Relaxed surfaces of Ba5Rh14B10 (Fmmm)

Miller indices refer to the conventional cell with roughly a = 5.8 Å, b = 10.3 Å, c = 29.9 Å. A slab's termination, or an adsorbate's site, needn't be the most stable one. Unless it was free, the lattice is the bulk crystal's, which may come from another functional.

A (115) slab (20 B, 10 Ba and 28 Rh atoms), relaxed in r2SCAN:
58
Lattice="5.809 0 0 1.1934 19.0866 0 0 0 23.1375" pbc="T T F"
Ba 2.503 17.721 7.617
Ba 1.868 5.401 8.075
B 4.192 2.394 8.608
B 4.661 6.386 8.57
Rh 1.075 8.475 8.635
Ba 5.467 12.371 8.597
Rh 4.161 8.314 8.657
B 2.492 14.111 8.708
Rh 4.817 4.362 8.865
Rh 4.177 0.398 9.017
B 2.577 9.72 9.03
Rh 2.553 12.046 8.965
Rh 3.942 15.627 9.08
Rh 1.076 15.678 9.119
B 5.412 17.252 9.204
Ba 1.214 1.712 9.685
B 5.508 8.699 10.155
Rh 5.528 6.519 10.444
B 2.536 16.236 10.499
Rh 1.105 10.35 10.595
Rh 4.011 10.34 10.567
Rh 4.068 2.591 10.698
B 5.424 4.292 10.819
Rh 2.495 14.005 10.835
Rh 3.952 17.845 10.785
Rh 6.852 17.936 10.91
B 4.204 0.443 11.032
B 2.55 11.852 11.04
Ba 2.608 7.546 11.32
Ba 5.38 15.097 11.818
B 2.591 3.114 12.106
B 5.438 10.791 12.097
Rh 1.137 4.707 12.227
Rh 5.494 8.638 12.302
B 2.564 18.351 12.318
Rh 2.727 0.965 12.439
Rh 4.037 4.798 12.353
Rh 1.074 12.293 12.543
B 5.453 6.407 12.639
Rh 3.978 12.303 12.57
Rh 2.46 16.124 12.693
B 2.481 13.944 12.982
Ba 5.582 1.844 13.452
B 2.576 5.391 13.933
Rh 1.104 6.965 14.019
Rh 2.618 3.159 14.12
Rh 4.046 7.016 14.058
B 5.412 12.923 14.108
Rh 5.436 10.597 14.172
Rh 3.172 18.281 14.272
B 5.497 8.532 14.43
B 2.603 1.163 14.53
Ba 2.522 10.272 14.54
Rh 1.104 14.168 14.502
Rh 3.828 14.329 14.48
B 3.328 16.257 14.568
Ba 6.121 17.242 15.062
Ba 5.485 4.922 15.521

A (115) slab with CO added as an adsorbate (20 B, 10 Ba, 1 C, 1 O and 28 Rh atoms), relaxed in r2SCAN with the first 30 atoms held:
60
Lattice="5.809 0 0 1.1934 19.0866 0 0 0 23.1375" pbc="T T F"
Ba 2.503 17.721 6.367
Ba 1.868 5.401 6.825
B 4.661 6.386 7.32
Ba 5.467 12.371 7.347
B 4.192 2.394 7.358
Rh 4.161 8.314 7.407
Rh 1.075 8.475 7.385
B 2.492 14.111 7.458
Rh 4.817 4.362 7.615
Rh 2.553 12.046 7.715
Rh 4.177 0.398 7.767
B 2.577 9.72 7.78
Rh 3.942 15.627 7.83
Rh 1.076 15.678 7.869
B 5.412 17.252 7.954
Ba 1.214 1.712 8.435
B 5.508 8.699 8.905
Rh 5.528 6.519 9.194
B 2.536 16.236 9.249
Rh 1.105 10.35 9.345
Rh 4.011 10.34 9.317
Rh 4.068 2.591 9.448
Rh 3.952 17.845 9.535
B 5.424 4.292 9.569
Rh 2.495 14.005 9.585
Rh 6.852 17.936 9.66
B 4.204 0.443 9.782
B 2.55 11.852 9.79
Ba 2.608 7.546 10.07
Ba 5.38 15.097 10.568
B 5.438 10.791 10.849
B 2.6 3.061 10.88
Rh 1.16 4.703 10.939
Rh 4.033 4.799 11.067
Rh 5.48 8.644 11.051
B 2.595 18.36 11.074
Rh 2.805 0.947 11.252
Rh 1.073 12.299 11.294
Rh 3.979 12.311 11.321
B 5.445 6.375 11.396
Rh 2.44 16.129 11.416
B 2.478 13.949 11.731
Ba 5.713 1.902 12.208
B 2.553 5.426 12.69
Rh 1.092 6.975 12.743
Rh 4.058 6.997 12.807
Rh 2.694 3.331 12.913
Rh 5.434 10.604 12.925
B 5.414 12.943 12.855
Rh 3.099 18.256 13.035
B 5.473 8.54 13.177
Rh 1.095 14.199 13.238
Rh 3.817 14.345 13.227
Ba 2.522 10.261 13.266
B 3.259 16.261 13.306
B 2.795 1.062 13.46
Ba 6.034 17.423 13.768
C 3.593 2.049 14.208
Ba 5.549 4.883 14.421
O 4.552 2.435 14.936

A (115) slab with CO added as an adsorbate (20 B, 10 Ba, 1 C, 1 O and 28 Rh atoms), relaxed in r2SCAN with the first 30 atoms held:
60
Lattice="5.809 0 0 1.1934 19.0866 0 0 0 23.1375" pbc="T T F"
Ba 2.503 17.721 6.367
Ba 1.868 5.401 6.825
B 4.661 6.386 7.32
Ba 5.467 12.371 7.347
B 4.192 2.394 7.358
Rh 4.161 8.314 7.407
Rh 1.075 8.475 7.385
B 2.492 14.111 7.458
Rh 4.817 4.362 7.615
Rh 2.553 12.046 7.715
Rh 4.177 0.398 7.767
B 2.577 9.72 7.78
Rh 3.942 15.627 7.83
Rh 1.076 15.678 7.869
B 5.412 17.252 7.954
Ba 1.214 1.712 8.435
B 5.508 8.699 8.905
Rh 5.528 6.519 9.194
B 2.536 16.236 9.249
Rh 1.105 10.35 9.345
Rh 4.011 10.34 9.317
Rh 4.068 2.591 9.448
Rh 3.952 17.845 9.535
B 5.424 4.292 9.569
Rh 2.495 14.005 9.585
Rh 6.852 17.936 9.66
B 4.204 0.443 9.782
B 2.55 11.852 9.79
Ba 2.608 7.546 10.07
Ba 5.38 15.097 10.568
B 2.584 3.101 10.843
B 5.439 10.793 10.84
Rh 1.146 4.64 11.036
Rh 5.487 8.651 11.04
B 2.569 18.33 11.061
Rh 2.727 1.001 11.199
Rh 4.025 4.728 11.152
Rh 1.071 12.292 11.293
Rh 3.971 12.297 11.319
B 5.439 6.376 11.379
Rh 2.459 16.109 11.44
B 2.489 13.935 11.731
Ba 5.59 1.82 12.259
B 2.553 5.476 12.541
Rh 1.061 6.965 12.738
Rh 4.041 7.027 12.766
Rh 5.425 10.603 12.919
B 5.415 12.919 12.856
Rh 3.205 18.237 12.992
Rh 2.64 3.117 13.086
B 5.478 8.554 13.171
Rh 3.831 14.307 13.237
B 2.644 1.067 13.255
Ba 2.508 10.268 13.306
Rh 1.112 14.157 13.255
B 3.353 16.232 13.324
Ba 6.161 17.17 13.915
Ba 5.429 5.011 14.423
C 2.41 3.559 14.842
O 2.148 3.905 15.942

A (115) slab (20 B, 10 Ba and 28 Rh atoms), relaxed in HSE06+D4 with the first 30 atoms held:
58
Lattice="5.809 0 0 1.1934 19.0866 0 0 0 23.1375" pbc="T T F"
Ba 2.503 17.721 6.367
Ba 1.868 5.401 6.825
B 4.661 6.386 7.32
Ba 5.467 12.371 7.347
B 4.192 2.394 7.358
Rh 4.161 8.314 7.407
Rh 1.075 8.475 7.385
B 2.492 14.111 7.458
Rh 4.817 4.362 7.615
Rh 2.553 12.046 7.715
Rh 4.177 0.398 7.767
B 2.577 9.72 7.78
Rh 3.942 15.627 7.83
Rh 1.076 15.678 7.869
B 5.412 17.252 7.954
Ba 1.214 1.712 8.435
B 5.508 8.699 8.905
Rh 5.528 6.519 9.194
B 2.536 16.236 9.249
Rh 1.105 10.35 9.345
Rh 4.011 10.34 9.317
Rh 4.068 2.591 9.448
Rh 3.952 17.845 9.535
B 5.424 4.292 9.569
Rh 2.495 14.005 9.585
Rh 6.852 17.936 9.66
B 4.204 0.443 9.782
B 2.55 11.852 9.79
Ba 2.608 7.546 10.07
Ba 5.38 15.097 10.568
B 2.604 3.141 10.814
B 5.436 10.811 10.813
Rh 1.146 4.722 10.944
Rh 5.493 8.652 11.016
B 2.556 18.364 11.019
Rh 2.711 0.975 11.146
Rh 4.046 4.819 11.056
Rh 1.048 12.326 11.248
B 5.451 6.431 11.34
Rh 3.97 12.319 11.275
Rh 2.469 16.124 11.384
B 2.476 13.948 11.692
Ba 5.592 1.915 12.078
B 2.568 5.393 12.578
Rh 1.083 6.956 12.709
Rh 4.045 7.023 12.739
Rh 2.621 3.166 12.807
B 5.422 12.951 12.768
Rh 5.416 10.609 12.87
Ba 2.497 10.229 13.032
Rh 3.131 18.291 12.969
B 5.509 8.531 13.075
B 2.573 1.191 13.177
Rh 1.095 14.202 13.18
Rh 3.836 14.363 13.15
B 3.288 16.253 13.243
Ba 6.038 17.397 13.362
Ba 5.46 4.906 14.163

A (115) slab with CO added as an adsorbate (20 B, 10 Ba, 1 C, 1 O and 28 Rh atoms), relaxed in HSE06+D4 with the first 30 atoms held:
60
Lattice="5.809 0 0 1.1934 19.0866 0 0 0 23.1375" pbc="T T F"
Ba 2.503 17.721 6.367
Ba 1.868 5.401 6.825
B 4.661 6.386 7.32
Ba 5.467 12.371 7.347
B 4.192 2.394 7.358
Rh 4.161 8.314 7.407
Rh 1.075 8.475 7.385
B 2.492 14.111 7.458
Rh 4.817 4.362 7.615
Rh 2.553 12.046 7.715
Rh 4.177 0.398 7.767
B 2.577 9.72 7.78
Rh 3.942 15.627 7.83
Rh 1.076 15.678 7.869
B 5.412 17.252 7.954
Ba 1.214 1.712 8.435
B 5.508 8.699 8.905
Rh 5.528 6.519 9.194
B 2.536 16.236 9.249
Rh 1.105 10.35 9.345
Rh 4.011 10.34 9.317
Rh 4.068 2.591 9.448
Rh 3.952 17.845 9.535
B 5.424 4.292 9.569
Rh 2.495 14.005 9.585
Rh 6.852 17.936 9.66
B 4.204 0.443 9.782
B 2.55 11.852 9.79
Ba 2.608 7.546 10.07
Ba 5.38 15.097 10.568
B 2.589 3.119 10.792
B 5.436 10.802 10.81
Rh 1.15 4.646 10.978
Rh 5.48 8.656 11.004
B 2.564 18.338 11.02
Rh 4.02 4.754 11.09
Rh 2.712 1.009 11.151
Rh 1.045 12.319 11.246
B 5.437 6.377 11.327
Rh 3.968 12.309 11.268
Rh 2.472 16.109 11.384
B 2.491 13.937 11.689
Ba 5.59 1.862 12.155
B 2.55 5.473 12.456
Rh 1.043 6.937 12.671
Rh 4.043 7.029 12.705
B 5.423 12.941 12.765
Rh 5.403 10.603 12.871
Rh 3.198 18.248 12.931
Rh 2.634 3.129 12.993
B 5.544 8.55 13.065
Ba 2.478 10.232 13.066
B 2.626 1.096 13.169
Rh 1.11 14.172 13.188
Rh 3.847 14.337 13.152
B 3.358 16.242 13.239
Ba 6.138 17.267 13.606
Ba 5.393 4.979 14.284
C 2.372 3.529 14.749
O 2.07 3.826 15.842

A (115) slab with CO added as an adsorbate (20 B, 10 Ba, 1 C, 1 O and 28 Rh atoms), relaxed in HSE06+D4 with the first 30 atoms held:
60
Lattice="5.809 0 0 1.1934 19.0866 0 0 0 23.1375" pbc="T T F"
Ba 2.503 17.721 6.367
Ba 1.868 5.401 6.825
B 4.661 6.386 7.32
Ba 5.467 12.371 7.347
B 4.192 2.394 7.358
Rh 4.161 8.314 7.407
Rh 1.075 8.475 7.385
B 2.492 14.111 7.458
Rh 4.817 4.362 7.615
Rh 2.553 12.046 7.715
Rh 4.177 0.398 7.767
B 2.577 9.72 7.78
Rh 3.942 15.627 7.83
Rh 1.076 15.678 7.869
B 5.412 17.252 7.954
Ba 1.214 1.712 8.435
B 5.508 8.699 8.905
Rh 5.528 6.519 9.194
B 2.536 16.236 9.249
Rh 1.105 10.35 9.345
Rh 4.011 10.34 9.317
Rh 4.068 2.591 9.448
Rh 3.952 17.845 9.535
B 5.424 4.292 9.569
Rh 2.495 14.005 9.585
Rh 6.852 17.936 9.66
B 4.204 0.443 9.782
B 2.55 11.852 9.79
Ba 2.608 7.546 10.07
Ba 5.38 15.097 10.568
B 2.611 3.091 10.826
B 5.437 10.802 10.818
Rh 1.165 4.712 10.905
Rh 4.045 4.808 11.036
Rh 5.478 8.652 11.013
B 2.588 18.365 11.032
Rh 2.782 0.964 11.205
B 5.434 6.401 11.343
Rh 1.055 12.322 11.25
Rh 3.983 12.317 11.281
Rh 2.443 16.126 11.365
B 2.479 13.946 11.689
Ba 5.705 1.922 12.103
B 2.552 5.428 12.554
Rh 1.077 6.968 12.674
Rh 4.057 6.995 12.746
Rh 2.68 3.326 12.843
B 5.42 12.97 12.755
Rh 5.434 10.599 12.881
Ba 2.515 10.211 13.014
Rh 3.081 18.261 12.975
B 5.486 8.535 13.074
Rh 3.832 14.376 13.142
Rh 1.093 14.212 13.173
B 3.242 16.261 13.224
B 2.745 1.101 13.367
Ba 5.985 17.494 13.439
C 3.578 2.049 14.115
Ba 5.572 4.848 14.281
O 4.52 2.452 14.838
